Relaxed point defects in AgInZn2Te4 (Pm)

Each is one defect in a periodic cell, named by the atoms that it adds and removes. Nearby atoms may have rearranged, and its site needn't be the most stable one. Unless it was free, the lattice is the bulk crystal's, which may come from another functional.

In in place of one Te atom (Ag6In7Te23Zn12, charge +1), relaxed in r2SCAN+rVV10:
48
Lattice="-8.8525 0 6.2775 8.8512 0 6.3066 0 13.2297 0" pbc="T T T"
Ag -0.07 8.824 0.065
Te -0.183 2.206 1.626
Te -0.099 6.587 1.656
Te -0.097 11.058 1.657
In 2.085 2.207 3.12
In 2.216 6.623 3.14
In 2.219 11.018 3.136
Zn -2.196 2.204 3.255
Zn -2.171 6.619 3.26
Zn -2.171 11.02 3.257
Te -2.315 0.029 4.708
Te -6.567 0.145 4.738
Te -6.569 4.276 4.742
Te -2.319 4.378 4.708
Te -2.246 8.82 4.701
Te -6.573 8.825 4.849
Te 2.36 0.035 4.9
Te 2.356 4.377 4.904
Te 2.301 8.822 4.911
Ag -0.062 4.662 6.134
Ag -0.056 12.972 6.13
Zn -4.417 4.433 6.242
Zn -4.328 8.821 6.246
Zn -4.416 13.217 6.237
Zn 4.647 0.024 6.287
Zn 4.649 4.392 6.286
Ag 8.838 4.41 6.3
Zn 4.584 8.821 6.281
Ag -0.064 8.821 6.361
Te -4.511 2.209 7.738
In -0.578 2.197 7.73
Te 4.694 2.208 7.772
Te -4.318 6.612 7.774
Te 4.609 6.604 7.795
Te -4.317 11.033 7.769
Te 4.608 11.039 7.795
Te -0.079 6.585 8.012
Te -0.076 11.057 8.013
In 2.085 2.214 8.957
Zn -2.641 2.204 9.54
Zn -2.249 6.622 9.513
In 2.29 6.571 9.455
Zn -2.248 11.019 9.51
In 2.291 11.079 9.455
Te -2.201 0.027 10.89
Te -2.203 4.382 10.888
Te -2.238 8.821 10.952
Ag -0.009 0.003 12.575

In in place of one Te atom (Ag6In7Te23Zn12, charge +3), relaxed in r2SCAN+rVV10:
48
Lattice="-8.8525 0 6.2775 8.8512 0 6.3066 0 13.2297 0" pbc="T T T"
Ag 0.237 0.003 0.205
Te -0.172 2.242 1.626
Te -0.17 10.993 1.627
Te -0.175 6.62 1.663
In 2.164 2.296 3.093
In 2.143 6.618 3.118
In 2.167 10.939 3.092
Zn -2.227 2.225 3.259
Zn -2.236 6.615 3.266
Zn -2.224 11.011 3.261
Te -2.299 0.003 4.621
Te 2.363 0.002 4.738
Te -2.309 4.407 4.677
Te -2.307 8.825 4.675
Te -6.49 0.001 4.787
Te 6.565 4.464 4.753
Te 6.565 8.769 4.751
Te 2.157 4.419 4.909
Te -6.624 4.499 4.87
Te -6.619 8.733 4.872
Te 2.163 8.817 4.909
Ag -0.038 13.227 6.083
Zn -4.361 4.477 6.223
Zn 4.424 4.461 6.206
Zn -4.355 8.755 6.226
Zn 4.426 8.771 6.208
Zn -4.242 0.003 6.287
Ag -0.201 4.376 6.411
Ag 8.769 4.448 6.357
Ag 8.772 8.79 6.352
Ag -0.195 8.856 6.4
Zn 4.042 0.001 6.685
Te -4.37 2.234 7.729
Te -4.368 11.002 7.727
Te 4.569 2.276 7.776
Te -4.343 6.616 7.822
Te 4.555 6.616 7.775
Te 4.573 10.957 7.776
Te -0.191 6.619 7.949
Te -0.056 2.057 7.965
Te -0.051 11.168 7.963
Zn -2.233 10.323 9.048
Zn -2.232 2.909 9.051
In 2.195 6.617 9.306
In 2.297 2.325 9.46
Zn -2.266 6.616 9.549
In 2.301 10.906 9.461
In -1.102 13.224 10.282

In in place of one Te atom (Ag6In7Te23Zn12, charge -1), relaxed in r2SCAN+rVV10:
48
Lattice="-8.8525 0 6.2775 8.8512 0 6.3066 0 13.2297 0" pbc="T T T"
Te -0.091 2.257 1.528
Te -0.105 10.979 1.524
Te -0.083 6.617 1.615
In 2.233 6.614 3.131
In 2.139 1.856 3.195
Zn -2.075 2.277 3.202
Zn -2.186 6.615 3.168
Zn -2.082 10.957 3.208
In 2.12 11.37 3.192
Te -2.172 0.003 4.572
Te 6.316 0.004 4.628
Te 2.308 4.346 4.716
Te -2.219 4.449 4.662
Te -2.219 8.781 4.662
Te 2.306 8.882 4.715
Te -6.549 4.434 4.817
Te -6.55 8.797 4.816
Te -6.612 0.001 4.859
In 2.28 13.227 5.306
Zn -4.247 0.001 6.177
Zn -4.285 4.403 6.217
Zn 4.486 4.418 6.17
Ag 0.028 4.466 6.234
Zn -4.287 8.83 6.217
Ag 0.028 8.772 6.238
Zn 4.482 8.812 6.173
Ag 8.559 0.006 6.283
Ag -0.338 0 6.59
Zn 4.545 0.001 6.602
Te -4.367 2.196 7.695
Te -4.315 6.616 7.717
Te 4.576 6.615 7.722
Te -4.374 11.036 7.7
Te 4.623 2.311 7.868
Te -0.106 6.616 7.923
Te 4.62 10.921 7.872
Te -0.099 2.304 7.952
Te -0.111 10.93 7.961
In 2.253 6.615 9.333
Zn -2.328 2.206 9.441
In 2.252 2.199 9.403
In 2.247 11.033 9.405
Zn -2.255 6.615 9.455
Zn -2.34 11.026 9.45
Te -2.29 4.412 10.891
Te -2.294 8.816 10.893
Ag -0.093 4.472 12.51
Ag -0.092 8.763 12.51

In in place of one Te atom (Ag6In7Te23Zn12, charge -3), relaxed in r2SCAN+rVV10:
48
Lattice="-8.8525 0 6.2775 8.8512 0 6.3066 0 13.2297 0" pbc="T T T"
Ag -0.109 0.001 0.097
Te -0.049 2.268 1.611
Te -0.058 6.616 1.631
Te -0.049 10.965 1.613
Zn -2.135 2.268 3.164
Zn -2.192 6.615 3.155
Zn -2.131 10.962 3.172
In 2.188 1.629 3.29
In 2.219 6.618 3.259
In 2.194 11.604 3.282
Te -2.336 0.001 4.524
Te -2.218 4.449 4.646
Te -2.214 8.779 4.65
Te 2.306 4.252 4.706
Te 6.539 4.433 4.659
Te 2.305 8.986 4.706
Te -6.608 0.002 4.81
Te -6.538 4.389 4.798
Te -6.54 8.844 4.799
In 2.072 13.225 5.546
Zn 4.518 13.224 6.08
Zn -4.29 0 6.198
Zn -4.266 4.39 6.232
Ag 0.034 4.427 6.248
Zn 4.444 4.399 6.216
Zn -4.266 8.838 6.232
Zn 4.446 8.83 6.214
Ag 8.774 4.439 6.255
Ag 0.037 8.807 6.257
Ag 8.771 8.795 6.258
Ag -0.406 0.01 6.4
Te -4.333 2.2 7.71
Te -4.35 6.614 7.737
Te 4.536 6.614 7.74
Te -4.33 11.028 7.708
Te 4.637 2.239 7.78
Te 4.641 10.988 7.784
Te -0.11 6.615 7.925
Te -0.182 2.274 7.961
Te -0.178 10.971 7.955
In 2.245 2.177 9.295
In 2.246 11.056 9.295
In 2.23 6.616 9.376
Zn -2.318 2.216 9.494
Zn -2.269 6.616 9.466
Zn -2.31 11.016 9.488
Te -2.194 0 10.902
Te -2.312 8.801 10.933

In in place of one Te atom (Ag6In7Te23Zn12, charge +2, atomic moments summing to 0.6 μB), relaxed in r2SCAN+rVV10:
48
Lattice="-8.8525 0 6.2775 8.8512 0 6.3066 0 13.2297 0" pbc="T T T"
Te -0.151 2.205 1.627
Te -0.107 6.601 1.65
Te -0.102 11.04 1.654
In 2.124 2.212 3.13
In 2.201 6.64 3.136
In 2.211 11.007 3.131
Zn -2.202 2.203 3.225
Zn -2.165 6.641 3.255
Zn -2.165 11.006 3.255
Te -2.305 0.037 4.69
Te -2.314 4.376 4.681
Te -2.252 8.823 4.702
Te -6.587 0.066 4.774
Te -6.593 4.339 4.771
Te -6.586 8.823 4.841
Te 2.363 0.029 4.901
Te 2.351 4.389 4.909
Te 2.301 8.825 4.917
Ag -0.074 4.643 6.142
Ag -0.053 13 6.141
Zn -4.382 4.438 6.239
Zn -4.338 8.821 6.226
Zn -4.379 13.219 6.242
Zn 4.637 0.001 6.29
Zn 4.632 4.409 6.293
Ag 8.809 4.413 6.318
Ag -0.067 8.822 6.341
Zn 4.591 8.82 6.261
Ag 8.819 13.224 6.322
Ag 8.772 8.822 6.358
In -0.501 2.205 7.619
Te -4.427 2.214 7.731
Te 4.625 2.203 7.764
Te -4.34 6.618 7.759
Te 4.618 6.615 7.792
Te -4.331 11.029 7.753
Te 4.618 11.026 7.79
Te -0.096 6.588 7.997
Te -0.091 11.056 7.997
In 2.167 2.199 9.187
In 2.285 6.604 9.413
In 2.291 11.038 9.408
Zn -2.273 6.64 9.48
Zn -2.268 11 9.481
Zn -2.68 2.206 9.671
Te -2.209 4.419 10.899
Te -2.235 8.819 10.937
Te -2.199 13.223 10.897

In in place of one Ag atom (Ag5In7Te24Zn12, charge +2), loosely relaxed in r2SCAN+rVV10:
48
Lattice="-8.8525 0 6.2775 8.8512 0 6.3066 0 13.2297 0" pbc="T T T"
In -0.092 0.001 0.12
Te -0.11 2.298 1.647
Te -0.123 6.618 1.634
Te -0.109 10.932 1.647
In 2.309 2.214 3.111
In 2.239 6.615 3.059
In 2.31 11.015 3.112
Zn -2.314 2.203 3.22
Zn -2.243 6.614 3.197
Zn -2.311 11.027 3.223
Te -2.295 0.001 4.627
Te -2.264 4.406 4.62
Te -2.261 8.821 4.621
Te 6.568 -0.001 4.688
Te 6.556 4.425 4.673
Te -6.557 0.003 4.837
Te 2.266 0 4.846
Te 2.247 4.416 4.844
Te 2.248 8.813 4.846
Te -6.56 4.425 4.856
Te -6.558 8.804 4.856
Zn -4.288 4.417 6.218
Zn 4.5 4.425 6.236
Zn -4.285 8.809 6.218
Zn 4.503 8.807 6.236
Zn -4.279 0.001 6.297
Ag -0.113 0.001 6.279
Zn 4.481 0 6.31
Ag -0.111 4.414 6.302
Ag 8.76 4.472 6.256
Ag -0.109 8.814 6.305
Ag 8.76 8.76 6.251
Te -4.273 6.613 7.743
Te -4.254 2.21 7.762
Te 4.515 2.216 7.764
Te 4.54 6.615 7.761
Te -4.254 11.019 7.758
Te 4.519 11.015 7.766
Te -0.127 2.195 7.901
Te -0.124 6.614 7.917
Te -0.122 11.036 7.9
In 2.18 2.284 9.368
In 2.208 6.614 9.365
In 2.182 10.948 9.371
Zn -2.173 2.272 9.511
Zn -2.21 6.615 9.499
Zn -2.173 10.959 9.502
Te -2.296 8.807 10.946

In in place of one Zn atom (Ag6In7Te24Zn11, charge -1), relaxed in r2SCAN+rVV10:
48
Lattice="-8.8525 0 6.2775 8.8512 0 6.3066 0 13.2297 0" pbc="T T T"
Ag 0.003 0.011 0.108
Ag 0.012 4.387 0.118
Te -0.129 2.195 1.706
Te -0.108 6.625 1.674
Te -0.109 11.005 1.672
In 2.224 2.209 3.11
In 2.233 6.664 3.129
In 2.229 10.988 3.134
Zn -2.232 2.204 3.235
Zn -2.225 6.606 3.208
Zn -2.227 11.033 3.206
Te -2.292 4.413 4.647
Te -2.317 8.82 4.614
Te -2.296 13.224 4.647
Te -6.608 4.414 4.802
Te -6.613 13.191 4.797
Te 2.3 0.001 4.865
Te 2.302 4.419 4.862
Te 6.637 4.641 4.872
Te -6.648 8.813 4.944
Te 6.626 13.014 4.861
Te 2.29 8.826 4.959
Zn -4.383 4.476 6.154
Zn -4.343 8.821 6.21
Zn 4.597 8.825 6.25
Zn -4.388 13.152 6.152
Ag -0.097 4.465 6.256
Zn 4.522 4.459 6.288
Ag -0.158 8.822 6.257
Ag 8.637 8.814 6.341
Ag -0.1 13.205 6.256
Zn 4.519 13.2 6.287
Te -4.556 2.199 7.497
Te 4.643 2.213 7.731
Te -4.315 6.616 7.724
Te -4.317 11.02 7.736
Te 0.108 2.218 7.795
Te 4.569 6.64 7.784
Te 4.568 11.011 7.78
Te -0.159 6.636 7.892
Te -0.158 11.024 7.873
In 2.338 2.188 9.373
In 2.189 6.662 9.376
In 2.182 10.947 9.366
In -2.271 2.217 9.485
Zn -2.246 6.623 9.457
Zn -2.235 11.022 9.451
Te -2.294 8.824 10.862

In in place of one Zn atom (Ag12In13Te48Zn23, charge +1), relaxed in r2SCAN+rVV10:
96
Lattice="-8.8531 0 12.5696 -8.8505 0 -12.5987 -8.8518 -13.2297 -0.0145" pbc="T T T"
Te -13.156 -6.604 -11.134
In -15.551 -11.027 -9.474
Zn -11.072 -6.543 -9.425
Zn -11.068 -2.195 -9.376
Te -19.971 -13.227 -7.967
Te -11.116 -4.394 -7.944
Te -15.436 -8.807 -7.745
Te -6.579 -0.02 -7.734
Zn -13.164 -4.407 -6.373
Zn -13.155 -0.004 -6.368
Ag -17.804 -8.825 -6.3
Zn -13.218 -8.812 -6.326
Ag -8.934 -4.4 -6.301
Ag -8.949 -0.002 -6.297
Te -13.143 -11.026 -4.837
Te -13.149 -6.604 -4.829
Te -13.141 -2.208 -4.842
Te -17.829 -11.032 -4.68
Te -17.828 -6.621 -4.675
Te -8.969 -6.591 -4.654
Te -8.977 -2.202 -4.665
In -15.489 -11.025 -3.237
In -15.491 -6.602 -3.229
In -15.476 -2.22 -3.237
In -6.641 -2.225 -3.217
Zn -19.925 -11.027 -3.1
Zn -11.065 -11.025 -3.075
Zn -19.921 -6.61 -3.095
Zn -11.066 -6.613 -3.075
Zn -11.069 -2.209 -3.082
Te -19.977 -8.822 -1.678
Te -11.118 -8.82 -1.663
Te -11.12 -4.408 -1.657
Te -11.127 -0.001 -1.66
Te -2.265 -0.002 -1.648
Te -15.41 -8.818 -1.478
Te -15.432 -4.411 -1.454
Te -15.448 -0.007 -1.478
Te -6.555 -0.007 -1.469
Te -6.578 -4.416 -1.44
Zn -22.034 -8.759 -0.137
Ag -17.784 -8.767 -0.067
Zn -13.16 -8.815 -0.09
Zn -13.164 -4.42 -0.091
Zn -4.313 -4.401 -0.073
Zn -13.187 -0.057 -0.119
Ag -8.928 -0.058 -0.054
Zn -4.307 -0.007 -0.073
Ag -8.949 -8.816 -0.009
Ag -17.803 -4.405 -0.021
Ag -8.948 -4.417 -0.007
Ag -0.097 -0.004 0.011
Te -22.122 -11.021 1.362
Te -13.115 -11.024 1.431
Te -13.143 -6.619 1.443
Te -13.156 -2.217 1.447
Te -17.664 -11.028 1.515
Te -4.287 -2.204 1.461
Te -8.988 -11.023 1.616
Te -17.816 -6.614 1.611
Te -8.98 -6.617 1.624
Te -17.833 -2.207 1.61
Te -8.963 -2.21 1.623
In -15.381 -11.026 3.105
In -15.472 -6.606 3.053
In -6.646 -6.601 3.074
In -15.496 -2.225 3.056
In -6.618 -2.219 3.066
In -19.901 -11.025 3.172
Zn -11.066 -11.023 3.218
Zn -11.076 -6.632 3.202
Zn -11.07 -2.28 3.157
Te -11.121 -8.823 4.637
Te -11.119 -4.433 4.634
Te -19.964 -8.695 4.708
Te -11.108 -0.128 4.72
Te -15.422 -8.809 4.833
Te -15.424 -4.415 4.834
Te -6.573 -4.407 4.85
Te -6.567 -0.015 4.845
Zn -13.158 -8.816 6.218
Zn -13.163 -4.416 6.207
Ag -17.744 -8.81 6.325
Ag -8.941 -4.43 6.28
Zn -13.215 -0.011 6.258
Ag -8.889 -0.019 6.339
Te -13.141 -11.027 7.736
Te -13.142 -6.613 7.743
Te -13.151 -2.221 7.754
Te -17.822 -11.029 7.913
Te -8.971 -2.239 7.928
In -15.47 -11.026 9.344
In -15.476 -6.606 9.349
Zn -11.068 -2.207 9.508
Te -11.124 -4.411 10.929
Te -15.445 -8.817 11.109

Zn in place of one In atom (Ag12In11Te48Zn25, charge -1), relaxed in r2SCAN+rVV10:
96
Lattice="-8.8531 0 12.5696 -8.8505 0 -12.5987 -8.8518 -13.2297 -0.0145" pbc="T T T"
Te -13.163 -6.623 -11.129
Zn -15.456 -11.024 -9.53
In -15.491 -6.7 -9.488
Zn -11.086 -6.627 -9.376
Zn -11.057 -2.203 -9.37
Te -19.962 -13.221 -7.969
Te -11.118 -4.417 -7.946
Te -15.42 -13.095 -7.829
Te -15.416 -8.953 -7.83
Zn -22.01 -13.228 -6.402
Zn -13.224 -8.828 -6.407
Zn -13.167 -4.413 -6.372
Ag -17.744 -13.219 -6.349
Ag -17.736 -8.834 -6.346
Ag -8.934 -4.399 -6.291
Te -13.149 -11.027 -4.844
Te -13.15 -6.623 -4.846
Te -13.145 -2.203 -4.843
Te -17.825 -11.028 -4.677
Te -17.828 -6.642 -4.676
Te -8.973 -6.612 -4.662
Te -8.975 -2.183 -4.666
In -15.48 -11.027 -3.236
In -15.482 -6.618 -3.235
In -15.483 -2.193 -3.225
In -6.632 -2.203 -3.218
Zn -19.914 -11.025 -3.087
Zn -11.075 -11.028 -3.08
Zn -19.922 -6.623 -3.087
Zn -11.078 -6.623 -3.082
Zn -11.066 -2.198 -3.076
Te -19.987 -13.227 -1.657
Te -19.995 -8.825 -1.656
Te -11.127 -4.412 -1.657
Te -11.112 -8.824 -1.646
Te -2.256 0.001 -1.625
Te -15.427 -8.821 -1.459
Te -15.431 -4.413 -1.464
Te -6.578 -4.411 -1.449
Te -15.437 -0.001 -1.443
Te -6.576 0 -1.44
Zn -22.023 -13.173 -0.051
Zn -13.163 -13.227 -0.076
Zn -13.163 -8.823 -0.077
Zn -13.17 -4.403 -0.071
Zn -4.318 -4.418 -0.054
Ag -17.799 -13.224 -0.012
Zn -22.03 -8.873 -0.046
Ag -8.949 -8.875 0.046
Ag -17.802 -8.823 -0.02
Ag -17.803 -4.409 -0.015
Ag -8.948 -4.411 0.001
Ag -8.945 -13.171 0.055
Te -22.118 -11.025 1.5
Te -13.123 -11.025 1.46
Te -13.146 -6.615 1.459
Te -13.159 -2.196 1.45
Te -4.298 -2.207 1.473
Te -17.836 -11.021 1.622
Te -17.828 -6.618 1.62
Te -8.967 -6.615 1.63
Te -17.821 -2.208 1.614
Te -8.977 -2.204 1.635
Te -8.819 -11.021 1.721
In -15.479 -11.027 3.045
Zn -19.997 -11.023 3.14
In -15.488 -6.597 3.069
In -6.636 -2.231 3.082
In -15.491 -2.125 3.091
Zn -10.968 -11.025 3.16
Zn -11.057 -6.621 3.217
Zn -11.085 -2.198 3.212
Te -19.986 -13.218 4.615
Te -19.988 -8.831 4.622
Te -11.108 -8.83 4.637
Te -11.121 -4.409 4.642
Te -15.433 -8.82 4.825
Te -15.425 -4.383 4.823
Te -6.574 -4.442 4.841
Te -6.578 -0.006 4.836
Zn -22.075 -13.223 6.155
Zn -13.161 -8.823 6.198
Zn -13.171 -4.407 6.216
Ag -17.807 -8.821 6.272
Ag -8.938 -4.428 6.298
Ag -8.953 -0.005 6.279
Te -13.148 -11.026 7.746
Te -13.147 -6.619 7.741
Te -13.153 -2.194 7.736
Te -17.821 -11.03 7.909
Te -8.976 -2.211 7.921
In -15.484 -11.028 9.369
In -15.482 -6.629 9.358
Zn -11.079 -2.196 9.503
Te -11.13 -4.408 10.927
Te -15.44 -8.821 11.137

One Ag vacancy (Ag11In12Te48Zn24, charge -1), relaxed in r2SCAN+rVV10:
95
Lattice="-8.8531 0 12.5696 -8.8505 0 -12.5987 -8.8518 -13.2297 -0.0145" pbc="T T T"
Te -13.152 -6.614 -11.125
In -15.566 -11.026 -9.566
Zn -11.067 -6.609 -9.368
Zn -10.977 -2.201 -9.447
Te -11.112 -4.388 -7.965
Te -11.129 -0.001 -7.965
Te -15.436 -8.839 -7.758
Te -6.572 0.001 -7.752
Zn -22.012 -13.227 -6.39
Zn -13.172 -8.832 -6.364
Zn -13.159 -4.396 -6.379
Ag -17.803 -8.825 -6.3
Ag -8.944 -4.41 -6.293
Ag -8.946 -0.002 -6.312
Te -13.135 -11.036 -4.82
Te -13.147 -6.612 -4.847
Te -13.172 -2.197 -4.823
Te -17.832 -11.036 -4.669
Te -17.826 -6.617 -4.672
Te -8.975 -6.611 -4.659
Te -8.98 -2.2 -4.657
In -15.486 -11.028 -3.227
In -15.482 -6.59 -3.22
In -6.635 -2.201 -3.214
In -15.502 -2.131 -3.171
Zn -19.935 -11.028 -3.094
Zn -19.924 -6.594 -3.086
Zn -11.072 -6.632 -3.073
Zn -11.082 -2.201 -3.079
Zn -11.064 -11.118 -3.027
Te -19.988 -8.814 -1.667
Te -11.11 -8.839 -1.656
Te -11.134 -4.414 -1.653
Te -11.162 0.001 -1.639
Te -10.919 -13.227 -1.498
Te -15.43 -8.811 -1.463
Te -15.454 -4.395 -1.446
Te -6.581 -4.417 -1.448
Te -6.563 0 -1.434
Te -15.637 0.001 -1.327
Zn -22.04 -8.827 -0.085
Zn -13.158 -8.821 -0.087
Zn -13.184 -4.398 -0.072
Zn -4.308 -4.409 -0.073
Zn -13.279 0.001 -0.135
Zn -4.248 -0.001 -0.124
Ag -17.809 -13.227 -0.018
Ag -17.803 -8.793 -0.009
Ag -8.954 -4.437 0.009
Ag -8.972 -8.957 0.102
Ag -17.818 -4.272 0.086
Te -22.027 -11.034 1.437
Te -13.138 -11.028 1.441
Te -8.964 -11.293 1.491
Te -13.153 -6.614 1.457
Te -13.177 -2.194 1.453
Te -4.29 -2.203 1.454
Te -17.818 -1.936 1.477
Te -17.831 -11.012 1.616
Te -8.977 -6.662 1.622
Te -17.828 -6.567 1.606
Te -8.982 -2.215 1.629
In -15.473 -11.028 3.047
In -15.569 -2.2 3.017
Zn -10.974 -11.031 3.14
In -15.492 -6.609 3.069
In -6.641 -6.623 3.084
In -6.624 -2.201 3.06
Zn -19.947 -11.029 3.184
Zn -11.07 -6.618 3.216
Zn -11.097 -2.206 3.197
Te -19.98 -8.821 4.621
Te -11.115 -8.842 4.618
Te -11.128 -4.408 4.64
Te -11.122 -0.002 4.634
Te -15.436 -8.824 4.829
Te -15.431 -4.39 4.821
Te -6.577 -4.405 4.841
Te -6.584 -0.001 4.844
Zn -22.031 -13.227 6.187
Zn -13.162 -8.832 6.204
Zn -13.174 -4.393 6.224
Ag -17.804 -8.826 6.283
Ag -8.943 -4.405 6.295
Ag -8.947 -0.001 6.298
Te -13.149 -6.616 7.738
Te -13.177 -11.028 7.763
Te -13.134 -2.189 7.766
Te -17.826 -11.021 7.922
Te -8.974 -2.21 7.935
In -15.505 -11.095 9.417
In -15.485 -6.639 9.365
Zn -11.06 -2.109 9.56
Te -11.109 -4.389 10.932
Te -15.459 -8.832 11.143
